Relaxed surfaces of NbMoB4 (P6/mmm)

Miller indices refer to the conventional cell with roughly a = 3.1 Å, c = 6.6 Å. A slab's termination, or an adsorbate's site, needn't be the most stable one. Unless it was free, the lattice is the bulk crystal's, which may come from another functional.

A (10-12) slab (20 B, 5 Mo and 5 Nb atoms), relaxed in r2SCAN:
30
Lattice="3.0802 0 0 0 8.449 0 0 0 23.7648" pbc="T T F"
B 1.54 3.331 7.413
B 0 7.67 7.471
B 0 2.735 7.746
B 1.54 7.046 7.67
Nb 0 5.204 7.832
Mo 1.54 0.974 7.939
B 0 1.627 9.463
B 1.54 5.89 9.464
Nb 1.54 3.467 9.842
Mo 0 7.661 9.87
B 1.54 1.022 10.137
B 0 5.299 10.143
B 0 4.139 11.542
B 1.54 8.302 11.523
Nb 0 1.711 11.882
Mo 1.54 5.936 11.882
B 1.54 3.57 12.242
B 0 7.733 12.222
B 1.54 2.401 13.628
B 0 6.573 13.621
Mo 0 4.211 13.895
Nb 1.54 8.405 13.922
B 0 1.796 14.302
B 1.54 5.982 14.301
Mo 1.54 2.449 15.826
Nb 0 6.668 15.932
B 0 0.687 16.018
B 1.54 4.825 16.095
B 0 4.202 16.294
B 1.54 0.091 16.352

A (10-13) slab (56 B, 14 Mo and 14 Nb atoms), relaxed in r2SCAN:
84
Lattice="3.0802 0 0 0 20.6846 0 0 0 26.6085" pbc="T T F"
B 1.54 4.11 7.548
B 0 4.721 7.545
Mo 0 2.466 7.641
B 1.54 15.043 7.742
B 0 14.335 8.082
Nb 1.54 6.41 8.353
Nb 0 16.719 8.384
B 1.54 18.557 8.356
B 0 19.151 8.427
B 0 8.205 8.488
B 1.54 8.839 8.461
B 0 12.819 9.075
Mo 1.54 0.025 9.236
B 1.54 2.448 9.199
Mo 0 10.419 9.27
B 1.54 12.132 9.607
B 0 1.753 9.729
Nb 0 4.231 9.97
Nb 1.54 14.55 10.009
B 0 6.685 10.091
B 1.54 16.989 10.147
B 1.54 5.974 10.614
B 0 16.279 10.66
Mo 1.54 8.342 10.825
Mo 0 18.656 10.812
B 0 0.367 10.903
B 1.54 10.776 10.894
B 0 10.042 11.445
B 1.54 20.35 11.451
Nb 1.54 2.102 11.622
Nb 0 12.459 11.646
B 1.54 4.542 11.734
B 0 14.866 11.803
B 0 3.856 12.311
B 1.54 14.162 12.349
Mo 0 6.249 12.45
Mo 1.54 16.539 12.496
B 0 8.635 12.565
B 1.54 18.948 12.572
B 1.54 7.945 13.141
B 0 18.264 13.159
Nb 0 0.022 13.304
Nb 1.54 10.364 13.304
B 0 2.464 13.45
B 1.54 12.784 13.468
B 1.54 1.781 14.036
B 0 12.093 14.043
Mo 1.54 4.19 14.113
Mo 0 14.48 14.159
B 1.54 6.567 14.259
B 0 16.872 14.297
B 0 5.862 14.806
B 1.54 16.187 14.875
Nb 0 8.27 14.963
Nb 1.54 18.627 14.987
B 1.54 0.379 15.157
B 0 10.686 15.163
B 1.54 9.953 15.714
B 0 20.362 15.706
Mo 0 2.073 15.796
Mo 1.54 12.387 15.784
B 0 4.45 15.948
B 1.54 14.755 15.994
B 1.54 3.74 16.461
B 0 14.043 16.517
Nb 1.54 6.179 16.6
Nb 0 16.498 16.638
B 0 18.976 16.88
B 1.54 8.596 17.001
Mo 0 10.31 17.339
Mo 1.54 0.019 17.373
B 1.54 18.281 17.41
B 0 7.909 17.533
B 1.54 11.89 18.147
B 0 12.524 18.12
B 0 1.578 18.182
Nb 0 4.01 18.224
B 1.54 2.172 18.252
Nb 1.54 14.318 18.255
B 0 6.394 18.527
B 1.54 5.685 18.866
Mo 0 18.263 18.967
B 0 16.008 19.063
B 1.54 16.618 19.061

A (10-13) slab (28 B, 7 Mo and 7 Nb atoms), relaxed in r2SCAN with the first 15 atoms held:
42
Lattice="3.0802 0 0 1.5401 10.3423 0 0 0 26.4808" pbc="T T F"
B 3.08 10.004 11.461
Nb 1.54 2.086 11.614
B 1.54 4.51 11.768
B 3.08 3.822 12.332
Mo 3.08 6.225 12.459
B 3.08 8.628 12.587
B 1.54 7.94 13.15
Nb 3.08 0.022 13.304
B 3.08 2.446 13.458
B 1.54 1.758 14.021
Mo 1.54 4.161 14.149
B 1.54 6.564 14.277
B 3.08 5.876 14.84
Nb 3.08 8.3 14.994
B 1.54 0.382 15.148
Mo 3.079 2.448 7.645
B 1.54 4.094 7.576
B 3.08 4.702 7.557
Nb 1.54 6.397 8.371
B 3.08 8.199 8.372
B 1.54 8.81 8.427
Mo 1.541 0.021 9.234
B 1.54 2.439 9.199
B 3.08 1.739 9.729
Nb 3.08 4.207 9.982
B 3.08 6.643 10.123
B 1.54 5.937 10.636
Mo 1.54 8.312 10.822
B 3.08 0.352 10.898
B 1.54 9.981 15.714
Mo 3.08 2.07 15.785
B 3.081 4.448 15.968
B 1.54 3.729 16.495
Nb 1.54 6.185 16.618
B 1.54 8.62 17.005
Mo 1.54 0 17.339
B 3.08 7.933 17.549
B 3.081 1.583 18.148
B 1.54 2.201 18.14
Nb 3.081 4.032 18.238
B 3.081 6.419 18.547
B 1.541 5.704 18.887
